Relaxed structures from a DFT study of an adlayer of TiCp on N/Ti-terminated TiN(100)

They can include metastable forms and reference structures, such as a clean host or a free molecule. Learned potentials proposed many of the starting structures, and made any amorphous part.

A slab (C20H20N60Ti64), relaxed in rev-vdW-DF2 with the first 60 atoms held:
164
Lattice="12.3329 0 0 -5.8037 10.882 0 0 0 25" pbc="T T F"
N 0.01 0 6
Ti 7.627 0.363 6
N 2.912 0.726 6
Ti 10.529 1.088 6
N 5.814 1.451 6
Ti 1.098 1.814 6
N 8.716 2.176 6
Ti 4 2.539 6
N -0.715 2.902 6
Ti 6.902 3.265 6
N 2.186 3.627 6
Ti 9.804 3.99 6
N 5.088 4.353 6
Ti 0.373 4.715 6
N 7.99 5.078 6
Ti 3.275 5.441 6
N -1.441 5.804 6
Ti 6.177 6.167 6
N 1.461 6.529 6
Ti -3.255 6.892 6
N 4.363 7.255 6
Ti -0.353 7.617 6
N 7.265 7.98 6
Ti 2.549 8.343 6
N -2.166 8.706 6
Ti 5.451 9.068 6
N 0.736 9.431 6
Ti -3.98 9.794 6
N 3.637 10.156 6
Ti -1.078 10.519 6
Ti 0.01 0 8.115
N 7.627 0.363 8.115
Ti 2.912 0.726 8.115
N 10.529 1.088 8.115
Ti 5.814 1.451 8.115
N 1.098 1.814 8.115
Ti 8.716 2.176 8.115
N 4 2.539 8.115
Ti -0.715 2.902 8.115
N 6.902 3.265 8.115
Ti 2.186 3.627 8.115
N 9.804 3.99 8.115
Ti 5.088 4.353 8.115
N 0.373 4.715 8.115
Ti 7.99 5.078 8.115
N 3.275 5.441 8.115
Ti -1.441 5.804 8.115
N 6.177 6.167 8.115
Ti 1.461 6.529 8.115
N -3.255 6.892 8.115
Ti 4.363 7.255 8.115
N -0.353 7.617 8.115
Ti 7.265 7.98 8.115
N 2.549 8.343 8.115
Ti -2.166 8.706 8.115
N 5.451 9.068 8.115
Ti 0.736 9.431 8.115
N -3.98 9.794 8.115
Ti 3.637 10.156 8.115
N -1.078 10.519 8.115
N 0.009 0 10.238
Ti 7.601 0.366 10.227
Ti 10.525 1.096 10.208
N 5.813 1.451 10.238
Ti 1.095 1.811 10.208
Ti 4.008 2.53 10.213
N -0.718 2.906 10.235
N 2.187 3.625 10.245
Ti 9.791 3.987 10.213
N 5.089 4.354 10.21
Ti 0.385 4.719 10.208
N -1.437 5.806 10.238
N 1.464 6.527 10.248
Ti -3.262 6.898 10.22
Ti -0.338 7.633 10.234
Ti 2.543 8.333 10.216
N -2.155 8.709 10.25
Ti 5.454 9.062 10.213
N 0.737 9.432 10.237
Ti -3.967 9.789 10.219
N 3.634 10.16 10.244
N 2.915 0.719 10.258
N 8.712 2.174 10.27
Ti 6.893 3.254 10.318
N 7.987 5.071 10.265
Ti 3.278 5.444 10.315
Ti 6.181 6.165 10.297
N 4.362 7.257 10.26
N 7.265 7.982 10.25
Ti -1.065 10.522 10.334
Ti 12.325 0.011 12.225
Ti -0.724 2.903 12.227
Ti 5.055 4.308 12.232
Ti -1.422 5.786 12.218
Ti 3.651 10.18 12.232
Ti 2.872 0.742 12.271
Ti 8.753 2.155 12.283
N 3.967 2.528 12.328
Ti 2.134 3.573 12.267
Ti 8.062 5.085 12.321
Ti 1.44 6.517 12.292
Ti 4.347 7.348 12.318
Ti 7.274 8.039 12.268
Ti -2.162 8.661 12.29
Ti 0.808 9.406 12.315
N 7.658 0.371 12.357
N 10.53 1.095 12.397
Ti 5.795 1.444 12.371
N 1.088 1.804 12.408
N 9.825 3.993 12.391
N 0.358 4.699 12.36
N 3.286 5.415 12.425
N 6.183 6.191 12.363
N -3.229 6.887 12.364
N -0.346 7.582 12.351
N 2.567 8.353 12.387
N 5.446 9.102 12.379
N -3.997 9.793 12.368
N -1.075 10.505 12.398
N 6.899 3.274 12.456
H 0.625 9.458 14.215
Ti 6.2 6.15 14.336
H -2.885 8.19 14.344
Ti 3.545 5.178 14.393
H 0.806 6.86 14.365
Ti -0.848 10.475 14.398
Ti 6.558 3.56 14.492
C 5.638 1.57 14.586
H 3.693 2.637 15.011
H 0.669 4.221 15.025
C 1.537 6.295 14.96
C -2.371 8.913 14.983
H -3.801 10.654 14.982
H -3.201 6.438 15.113
H 7.687 0.826 15.211
C 4.732 2.459 15.312
C 1.407 4.934 15.387
C -2.9 10.19 15.377
C 6.808 1.422 15.45
C 8.165 6.475 15.602
H 7.565 8.637 15.59
C 2.565 6.91 15.739
H 2.871 7.95 15.669
C 7.344 7.606 15.833
H -0.638 7.733 15.781
C -1.258 8.624 15.823
C 7.492 5.323 16.106
H 7.969 4.341 16.246
C 2.336 4.731 16.44
C -2.091 10.672 16.44
C 6.173 7.167 16.511
C 6.596 2.173 16.634
C 5.319 2.772 16.564
C 6.278 5.774 16.718
C 3.039 5.944 16.658
C -1.078 9.717 16.701
H 5.352 7.805 16.83
H 3.594 0.739 16.952
H 2.482 3.798 16.982
H 5.6 5.159 17.29
H 4.858 3.36 17.354
H 3.794 6.115 17.418
H -0.275 9.823 17.427
H 7.296 2.277 17.463

A slab (C20H20N60Ti64, net moment 1.7 μB), relaxed in rev-vdW-DF2 with the first 60 atoms held:
164
Lattice="12.3329 0 0 -5.8037 10.882 0 0 0 25" pbc="T T F"
N 0.01 0 6
Ti 7.627 0.363 6
N 2.912 0.726 6
Ti 10.529 1.088 6
N 5.814 1.451 6
Ti 1.098 1.814 6
N 8.716 2.176 6
Ti 4 2.539 6
N -0.715 2.902 6
Ti 6.902 3.265 6
N 2.186 3.627 6
Ti 9.804 3.99 6
N 5.088 4.353 6
Ti 0.373 4.715 6
N 7.99 5.078 6
Ti 3.275 5.441 6
N -1.441 5.804 6
Ti 6.177 6.167 6
N 1.461 6.529 6
Ti -3.255 6.892 6
N 4.363 7.255 6
Ti -0.353 7.617 6
N 7.265 7.98 6
Ti 2.549 8.343 6
N -2.166 8.706 6
Ti 5.451 9.068 6
N 0.736 9.431 6
Ti -3.98 9.794 6
N 3.637 10.156 6
Ti -1.078 10.519 6
Ti 0.01 0 8.115
N 7.627 0.363 8.115
Ti 2.912 0.726 8.115
N 10.529 1.088 8.115
Ti 5.814 1.451 8.115
N 1.098 1.814 8.115
Ti 8.716 2.176 8.115
N 4 2.539 8.115
Ti -0.715 2.902 8.115
N 6.902 3.265 8.115
Ti 2.186 3.627 8.115
N 9.804 3.99 8.115
Ti 5.088 4.353 8.115
N 0.373 4.715 8.115
Ti 7.99 5.078 8.115
N 3.275 5.441 8.115
Ti -1.441 5.804 8.115
N 6.177 6.167 8.115
Ti 1.461 6.529 8.115
N -3.255 6.892 8.115
Ti 4.363 7.255 8.115
N -0.353 7.617 8.115
Ti 7.265 7.98 8.115
N 2.549 8.343 8.115
Ti -2.166 8.706 8.115
N 5.451 9.068 8.115
Ti 0.736 9.431 8.115
N -3.98 9.794 8.115
Ti 3.637 10.156 8.115
N -1.078 10.519 8.115
Ti 7.61 0.355 10.217
N 2.919 0.719 10.188
Ti 10.53 1.104 10.209
Ti 1.104 1.812 10.23
N 8.713 2.175 10.246
Ti 6.907 3.27 10.23
N 2.188 3.628 10.24
Ti 0.362 4.706 10.214
Ti 3.28 5.435 10.209
Ti 6.187 6.165 10.221
N 1.461 6.527 10.231
Ti -3.261 6.887 10.232
N 4.362 7.254 10.238
Ti -0.353 7.635 10.219
Ti 2.537 8.349 10.216
Ti 5.461 9.061 10.209
N 0.735 9.432 10.246
N 3.64 10.156 10.231
N -5.796 10.881 10.238
N 5.815 1.454 10.264
Ti 3.997 2.532 10.3
N -0.719 2.905 10.254
Ti 9.799 3.995 10.307
N 5.088 4.353 10.262
N 7.99 5.079 10.253
N -1.441 5.808 10.253
N 7.265 7.981 10.256
N -2.167 8.701 10.262
Ti -3.975 9.794 10.301
Ti -1.068 10.515 10.306
Ti 2.887 0.726 12.208
Ti 1.467 6.529 12.216
Ti 4.35 7.261 12.224
Ti 3.64 10.153 12.214
Ti 12.257 0.007 12.262
Ti 5.885 1.487 12.33
Ti 8.71 2.13 12.273
Ti -0.659 2.866 12.284
Ti 2.147 3.7 12.274
Ti 5.097 4.382 12.276
Ti 7.939 5.109 12.284
Ti -1.401 5.832 12.279
Ti 7.244 7.967 12.291
Ti -2.159 8.626 12.325
Ti 0.782 9.402 12.297
N 7.647 0.367 12.381
N 10.524 1.065 12.379
N 1.094 1.815 12.435
N 3.977 2.54 12.392
N 6.891 3.267 12.391
N 9.809 3.991 12.385
N 0.388 4.73 12.379
N 3.27 5.464 12.363
N 6.162 6.171 12.413
N -3.26 6.902 12.393
N -0.346 7.597 12.383
N 2.564 8.335 12.362
N 5.426 9.063 12.35
N -3.995 9.812 12.391
N -1.059 10.509 12.399
Ti 3.608 2.253 14.325
Ti 9.72 3.97 14.317
H 1.617 8.896 14.331
Ti -3.935 10.216 14.335
Ti -1.146 10.542 14.389
H 6.898 7.474 14.66
H 1.83 4.718 14.818
H 5.379 9.712 14.92
C 0.849 9.369 14.954
H 4.5 5.081 15.188
C 7.178 8.392 15.19
H 7.497 0.534 15.287
C 2.51 4.041 15.337
H -0.549 7.662 15.367
C 6.357 9.55 15.366
C 3.909 4.242 15.556
C -0.224 8.676 15.594
C 0.962 10.659 15.555
H 7.386 2.729 15.836
C -3.994 8.545 16.008
H 1.131 2.442 16.074
C 2.129 2.873 16.059
C 8.312 3.244 16.087
H 7.686 5.398 16.102
H -3.191 7.821 16.11
C 8.475 4.653 16.191
H 9.779 1.566 16.283
C 9.573 2.635 16.312
C -5.324 10.399 16.294
C 4.376 3.196 16.401
C -2.486 4.912 16.479
H 0.108 0.48 16.639
C -1.811 3.661 16.551
C -0.755 9.533 16.583
C -0.03 10.757 16.556
C 3.279 2.353 16.711
H -2.034 5.885 16.657
C -4.111 9.783 16.693
H 5.394 3.082 16.763
H -0.754 3.525 16.767
H 5.606 0.731 17.203
H 3.308 1.472 17.345
H -1.562 9.287 17.264
H -3.408 10.193 17.41

A slab (C25H25N60Ti65, net moment 1.2 μB), relaxed in rev-vdW-DF2 with the first 60 atoms held:
175
Lattice="12.3329 0 0 -5.8037 10.882 0 0 0 25" pbc="T T F"
N 0.01 0 6
Ti 7.627 0.363 6
N 2.912 0.726 6
Ti 10.529 1.088 6
N 5.814 1.451 6
Ti 1.098 1.814 6
N 8.716 2.176 6
Ti 4 2.539 6
N -0.715 2.902 6
Ti 6.902 3.265 6
N 2.186 3.627 6
Ti 9.804 3.99 6
N 5.088 4.353 6
Ti 0.373 4.715 6
N 7.99 5.078 6
Ti 3.275 5.441 6
N -1.441 5.804 6
Ti 6.177 6.167 6
N 1.461 6.529 6
Ti -3.255 6.892 6
N 4.363 7.255 6
Ti -0.353 7.617 6
N 7.265 7.98 6
Ti 2.549 8.343 6
N -2.166 8.706 6
Ti 5.451 9.068 6
N 0.736 9.431 6
Ti -3.98 9.794 6
N 3.637 10.156 6
Ti -1.078 10.519 6
Ti 0.01 0 8.115
N 7.627 0.363 8.115
Ti 2.912 0.726 8.115
N 10.529 1.088 8.115
Ti 5.814 1.451 8.115
N 1.098 1.814 8.115
Ti 8.716 2.176 8.115
N 4 2.539 8.115
Ti -0.715 2.902 8.115
N 6.902 3.265 8.115
Ti 2.186 3.627 8.115
N 9.804 3.99 8.115
Ti 5.088 4.353 8.115
N 0.373 4.715 8.115
Ti 7.99 5.078 8.115
N 3.275 5.441 8.115
Ti -1.441 5.804 8.115
N 6.177 6.167 8.115
Ti 1.461 6.529 8.115
N -3.255 6.892 8.115
Ti 4.363 7.255 8.115
N -0.353 7.617 8.115
Ti 7.265 7.98 8.115
N 2.549 8.343 8.115
Ti -2.166 8.706 8.115
N 5.451 9.068 8.115
Ti 0.736 9.431 8.115
N -3.98 9.794 8.115
Ti 3.637 10.156 8.115
N -1.078 10.519 8.115
N 0.01 0.003 10.25
Ti 7.615 0.38 10.216
Ti 10.53 1.091 10.215
N 5.813 1.452 10.25
Ti 4.012 2.531 10.23
N -0.709 2.897 10.243
Ti 0.367 4.713 10.212
N 7.984 5.08 10.217
Ti 3.288 5.442 10.21
N -1.44 5.804 10.245
N 1.462 6.529 10.23
N 4.361 7.255 10.248
Ti -0.359 7.616 10.209
N 7.266 7.979 10.244
Ti 2.558 8.338 10.214
N -2.161 8.711 10.246
Ti 5.457 9.057 10.214
N 0.74 9.431 10.236
Ti -3.979 9.797 10.205
N 3.633 10.157 10.237
Ti -1.077 10.533 10.221
N 2.909 0.731 10.263
Ti 1.1 1.804 10.336
N 8.716 2.175 10.253
Ti 6.899 3.265 10.307
N 2.189 3.622 10.26
Ti 9.797 3.995 10.298
N 5.086 4.352 10.259
Ti 6.17 6.168 10.313
Ti -3.254 6.89 10.288
Ti -0.705 2.899 12.234
Ti 1.468 6.533 12.215
Ti -2.138 8.741 12.25
Ti 0.756 9.416 12.221
Ti 3.635 10.143 12.223
Ti 2.915 0.719 12.3
Ti 5.796 1.418 12.301
Ti 8.736 2.083 12.306
Ti 2.196 3.658 12.269
Ti 5.004 4.336 12.321
Ti 7.983 5.087 12.264
Ti -1.348 5.839 12.298
Ti 4.317 7.274 12.287
Ti 7.256 8.063 12.293
N -3.971 9.794 12.303
Ti 6.51 10.861 12.286
N 7.634 0.336 12.37
N 10.512 1.072 12.388
N 3.995 2.539 12.385
N 6.903 3.263 12.382
N 9.821 3.988 12.411
N 0.386 4.733 12.383
N 3.249 5.434 12.375
N 6.163 6.187 12.398
N -3.24 6.91 12.368
N -0.324 7.629 12.368
N 2.541 8.348 12.374
N 5.443 9.091 12.364
N -1.076 10.507 12.381
N 1.085 1.819 12.494
Ti -3.25 6.727 14.349
H 5.585 0.567 14.383
Ti 7.007 3.405 14.355
Ti 9.672 4.144 14.376
Ti 6.227 6.212 14.383
H 11.034 2.111 14.474
H 3.176 7.145 14.47
H -5.058 9.485 14.501
H -2.55 10.529 14.463
Ti 0.961 1.68 14.555
H 0.575 4.202 14.754
H 5.015 9.08 14.866
C 5.991 1.385 14.99
C 2.413 0.023 15.051
C 4.077 7.06 15.079
C -4.723 10.351 15.072
H 4.234 2.753 15.239
H -0.297 6.364 15.175
C 5.001 8.106 15.349
H -1.188 8.898 15.348
H 8.076 0.674 15.412
C -1.035 2.713 15.379
C 5.234 2.461 15.547
C 0.075 3.638 15.55
C 7.277 1.385 15.611
C -1.249 6.678 15.593
C -1.718 8.01 15.69
C 4.406 5.951 15.914
H 3.856 5.014 15.97
C 0.41 0.027 16.191
C 2.526 0.905 16.169
C -2.239 5.821 16.186
C 5.901 7.651 16.339
C -2.952 7.997 16.405
H 3.418 1.432 16.483
C 6.033 3.087 16.527
H -2.092 4.782 16.507
H 5.909 10.707 16.475
C 7.297 2.438 16.56
C 10.774 2.446 16.681
C 5.519 6.335 16.703
C -3.266 6.664 16.726
H -3.532 8.876 16.667
H 6.715 8.224 16.768
C 1.296 0.903 16.857
H 10.01 1.705 16.904
C 0.172 3.916 16.931
H 8.119 2.696 17.222
H 5.727 3.906 17.163
H 8.211 6.317 17.295
H 0.866 4.629 17.374
H 6.006 5.747 17.475
C -0.828 3.198 17.614
H 1.056 1.511 17.723
H -1 3.213 18.689

A slab (C25H25N60Ti65, net moment 1.5 μB), relaxed in rev-vdW-DF2 with the first 60 atoms held:
175
Lattice="12.3329 0 0 -5.8037 10.882 0 0 0 25" pbc="T T F"
N 0.01 0 6
Ti 7.627 0.363 6
N 2.912 0.726 6
Ti 10.529 1.088 6
N 5.814 1.451 6
Ti 1.098 1.814 6
N 8.716 2.176 6
Ti 4 2.539 6
N -0.715 2.902 6
Ti 6.902 3.265 6
N 2.186 3.627 6
Ti 9.804 3.99 6
N 5.088 4.353 6
Ti 0.373 4.715 6
N 7.99 5.078 6
Ti 3.275 5.441 6
N -1.441 5.804 6
Ti 6.177 6.167 6
N 1.461 6.529 6
Ti -3.255 6.892 6
N 4.363 7.255 6
Ti -0.353 7.617 6
N 7.265 7.98 6
Ti 2.549 8.343 6
N -2.166 8.706 6
Ti 5.451 9.068 6
N 0.736 9.431 6
Ti -3.98 9.794 6
N 3.637 10.156 6
Ti -1.078 10.519 6
Ti 0.01 0 8.115
N 7.627 0.363 8.115
Ti 2.912 0.726 8.115
N 10.529 1.088 8.115
Ti 5.814 1.451 8.115
N 1.098 1.814 8.115
Ti 8.716 2.176 8.115
N 4 2.539 8.115
Ti -0.715 2.902 8.115
N 6.902 3.265 8.115
Ti 2.186 3.627 8.115
N 9.804 3.99 8.115
Ti 5.088 4.353 8.115
N 0.373 4.715 8.115
Ti 7.99 5.078 8.115
N 3.275 5.441 8.115
Ti -1.441 5.804 8.115
N 6.177 6.167 8.115
Ti 1.461 6.529 8.115
N -3.255 6.892 8.115
Ti 4.363 7.255 8.115
N -0.353 7.617 8.115
Ti 7.265 7.98 8.115
N 2.549 8.343 8.115
Ti -2.166 8.706 8.115
N 5.451 9.068 8.115
Ti 0.736 9.431 8.115
N -3.98 9.794 8.115
Ti 3.637 10.156 8.115
N -1.078 10.519 8.115
Ti 7.615 0.378 10.213
Ti 10.541 1.108 10.222
N 5.815 1.452 10.248
Ti 4.012 2.531 10.23
Ti 0.354 4.689 10.222
N 7.988 5.078 10.221
Ti 3.288 5.446 10.209
N -1.439 5.801 10.249
N 1.459 6.523 10.23
N 4.361 7.257 10.246
Ti -0.357 7.613 10.207
N 7.267 7.98 10.243
Ti 2.559 8.338 10.211
N -2.161 8.709 10.24
Ti 5.457 9.057 10.215
N 0.741 9.429 10.235
Ti -3.98 9.8 10.202
N 3.636 10.161 10.236
Ti -1.074 10.532 10.218
N 0.009 0.006 10.254
N 2.907 0.733 10.253
Ti 1.093 1.813 10.339
N 8.718 2.174 10.255
N -0.713 2.898 10.269
Ti 6.901 3.264 10.304
N 2.188 3.625 10.259
Ti 9.81 3.985 10.304
N 5.086 4.354 10.257
Ti 6.17 6.17 10.31
Ti -3.252 6.89 10.287
Ti 1.471 6.539 12.213
Ti -2.135 8.737 12.245
Ti 0.754 9.416 12.219
Ti 3.634 10.136 12.22
Ti 2.945 0.706 12.284
Ti 5.798 1.421 12.305
Ti 8.727 2.081 12.307
Ti 2.199 3.668 12.261
Ti 5.007 4.333 12.318
Ti 7.966 5.09 12.268
Ti -1.347 5.837 12.299
Ti 4.32 7.272 12.286
Ti 7.261 8.065 12.291
N -3.964 9.792 12.297
Ti 6.521 10.859 12.294
N 7.633 0.332 12.371
N 10.502 1.057 12.369
N 1.125 1.815 12.449
N 4.003 2.54 12.379
Ti -0.726 2.885 12.402
N 6.899 3.263 12.371
N 9.806 3.992 12.383
N 0.391 4.737 12.377
N 3.251 5.436 12.375
N 6.161 6.191 12.401
N -3.241 6.906 12.362
N -0.322 7.628 12.364
N 2.543 8.346 12.373
N 5.445 9.09 12.36
N -1.068 10.5 12.376
H -0.717 1.858 14.21
Ti 6.978 3.379 14.347
Ti -3.224 6.744 14.336
H 5.407 0.627 14.378
Ti 9.671 4.087 14.362
Ti 6.243 6.213 14.386
Ti 1.146 1.646 14.492
H 3.192 7.16 14.465
H 7.183 9.504 14.491
H -2.569 10.329 14.464
C -0.831 2.848 14.841
H 0.92 4.3 14.917
H 5.031 9.09 14.869
C 5.881 1.411 14.982
H -0.272 6.375 15.149
C 4.093 7.07 15.073
C -4.749 10.345 15.056
C -3.371 10.768 15.056
H 7.931 0.577 15.325
H 4.194 2.844 15.337
C 5.018 8.114 15.347
H -1.168 8.907 15.383
C 0.33 3.546 15.451
C 7.179 1.325 15.567
C 5.198 2.513 15.587
C -1.221 6.685 15.58
C -1.695 8.011 15.707
H 9.835 1.781 15.898
C 4.415 5.961 15.911
C 10.614 2.542 15.964
H 3.859 5.029 15.972
C 0.418 0.096 16.16
C 2.617 0.749 16.176
C -2.203 5.813 16.158
C 5.914 7.658 16.339
H 11.701 0.006 16.427
H -2.047 4.768 16.44
C -2.934 7.977 16.413
H 3.553 1.191 16.494
C 7.29 2.357 16.532
C 6.061 3.073 16.553
C 5.526 6.343 16.704
C -3.24 6.635 16.709
H -3.52 8.847 16.69
C 1.381 0.876 16.841
H 6.727 8.231 16.771
C 0.083 3.636 16.86
H 8.145 2.552 17.173
C -1.107 2.991 17.169
H 5.823 3.895 17.214
H 8.238 6.272 17.271
H 6.005 5.755 17.48
H 0.705 4.199 17.557
H 1.191 1.498 17.709
H -1.53 2.878 18.168

A slab (C25H25N60Ti65), relaxed in rev-vdW-DF2 with the first 60 atoms held:
175
Lattice="12.3329 0 0 -5.8037 10.882 0 0 0 25" pbc="T T F"
N 0.01 0 6
Ti 7.627 0.363 6
N 2.912 0.726 6
Ti 10.529 1.088 6
N 5.814 1.451 6
Ti 1.098 1.814 6
N 8.716 2.176 6
Ti 4 2.539 6
N -0.715 2.902 6
Ti 6.902 3.265 6
N 2.186 3.627 6
Ti 9.804 3.99 6
N 5.088 4.353 6
Ti 0.373 4.715 6
N 7.99 5.078 6
Ti 3.275 5.441 6
N -1.441 5.804 6
Ti 6.177 6.167 6
N 1.461 6.529 6
Ti -3.255 6.892 6
N 4.363 7.255 6
Ti -0.353 7.617 6
N 7.265 7.98 6
Ti 2.549 8.343 6
N -2.166 8.706 6
Ti 5.451 9.068 6
N 0.736 9.431 6
Ti -3.98 9.794 6
N 3.637 10.156 6
Ti -1.078 10.519 6
Ti 0.01 0 8.115
N 7.627 0.363 8.115
Ti 2.912 0.726 8.115
N 10.529 1.088 8.115
Ti 5.814 1.451 8.115
N 1.098 1.814 8.115
Ti 8.716 2.176 8.115
N 4 2.539 8.115
Ti -0.715 2.902 8.115
N 6.902 3.265 8.115
Ti 2.186 3.627 8.115
N 9.804 3.99 8.115
Ti 5.088 4.353 8.115
N 0.373 4.715 8.115
Ti 7.99 5.078 8.115
N 3.275 5.441 8.115
Ti -1.441 5.804 8.115
N 6.177 6.167 8.115
Ti 1.461 6.529 8.115
N -3.255 6.892 8.115
Ti 4.363 7.255 8.115
N -0.353 7.617 8.115
Ti 7.265 7.98 8.115
N 2.549 8.343 8.115
Ti -2.166 8.706 8.115
N 5.451 9.068 8.115
Ti 0.736 9.431 8.115
N -3.98 9.794 8.115
Ti 3.637 10.156 8.115
N -1.078 10.519 8.115
N 0.019 0.007 10.228
Ti 7.614 0.371 10.207
Ti 10.549 1.091 10.206
N 8.717 2.172 10.242
Ti 4 2.535 10.226
N -0.708 2.904 10.244
Ti 9.804 3.997 10.219
N 5.089 4.352 10.244
N 7.986 5.076 10.22
Ti 3.27 5.442 10.204
N -1.444 5.806 10.235
N 1.452 6.526 10.245
N 4.366 7.261 10.243
Ti -0.357 7.61 10.218
Ti 2.541 8.336 10.205
Ti 5.471 9.071 10.218
N 0.731 9.431 10.236
Ti -3.985 9.801 10.227
N 3.635 10.157 10.231
Ti -1.077 10.529 10.226
N 2.915 0.725 10.268
N 5.814 1.454 10.252
Ti 1.106 1.813 10.324
Ti 6.901 3.266 10.312
N 2.179 3.62 10.255
Ti 0.372 4.711 10.308
Ti 6.178 6.164 10.291
Ti -3.26 6.881 10.302
N 7.273 7.974 10.265
N -2.169 8.705 10.27
Ti 0.742 9.436 12.224
Ti 3.625 10.155 12.206
N 7.631 0.342 12.345
Ti 2.958 0.712 12.292
Ti 5.809 1.431 12.296
Ti 8.749 2.127 12.259
Ti -0.79 2.882 12.294
Ti 2.233 3.647 12.337
N 9.825 3.958 12.348
Ti 5.029 4.338 12.291
Ti 8.03 5.046 12.265
N 3.281 5.459 12.288
Ti -1.458 5.809 12.293
Ti 1.49 6.572 12.269
Ti 4.329 7.297 12.253
N -0.342 7.647 12.343
Ti 7.281 8.018 12.316
Ti -2.158 8.742 12.277
N 5.437 9.082 12.342
Ti 6.519 10.855 12.276
N 10.506 1.071 12.367
N 1.102 1.807 12.437
N 4.015 2.544 12.387
N 6.924 3.263 12.42
N 0.375 4.729 12.38
N 6.144 6.175 12.371
N 2.551 8.354 12.403
N -3.976 9.796 12.378
N -1.074 10.513 12.415
N -3.259 6.887 12.48
H -0.45 6.361 14.046
H 6.128 10.047 14.136
Ti 7.08 3.521 14.387
H 3.527 4.162 14.433
Ti 0.409 4.581 14.426
Ti 6.124 6.197 14.354
H 5.522 0.743 14.504
Ti 1.004 1.957 14.451
Ti 8.778 6.457 14.531
H 2.593 6.706 14.513
C -1.339 6.182 14.719
H 8.218 0.638 14.817
C 6.512 10.851 14.779
H -1.873 3.964 14.874
C 2.567 4.467 14.866
C 2.135 5.85 15.007
C 6.142 1.451 15.067
H 10.473 1.198 15.164
C 7.55 1.35 15.296
C -1.88 4.973 15.318
H -3.769 10.068 15.257
C 11.485 0.927 15.452
H -1.254 8.303 15.492
H 5.434 9.025 15.537
C -4.585 10.743 15.505
C -1.65 7.294 15.597
C 1.865 3.697 15.88
C 5.664 8.018 15.854
C 5.626 2.449 15.953
H 4.582 2.735 16.05
H 3.641 7.181 16.142
C 6.966 7.488 16.125
H 2.227 2.711 16.215
C 1.316 5.92 16.179
C 4.712 7.044 16.18
H 7.877 8.089 16.183
C 7.891 2.275 16.314
C 1.13 0.731 16.61
C -0.129 1.395 16.572
C -2.465 5.361 16.556
C 5.38 5.879 16.627
C 6.776 6.164 16.649
H 0.828 6.819 16.551
H 8.892 2.432 16.715
C 6.706 2.933 16.73
C 1.139 4.635 16.705
C -2.321 6.751 16.723
H 4.897 4.969 16.968
H 7.532 5.558 17.122
H 9.358 4.686 17.239
H -0.469 2.152 17.276
H 1.912 0.893 17.351
H 6.637 3.678 17.516
H 0.492 4.381 17.543
H -2.705 7.324 17.566
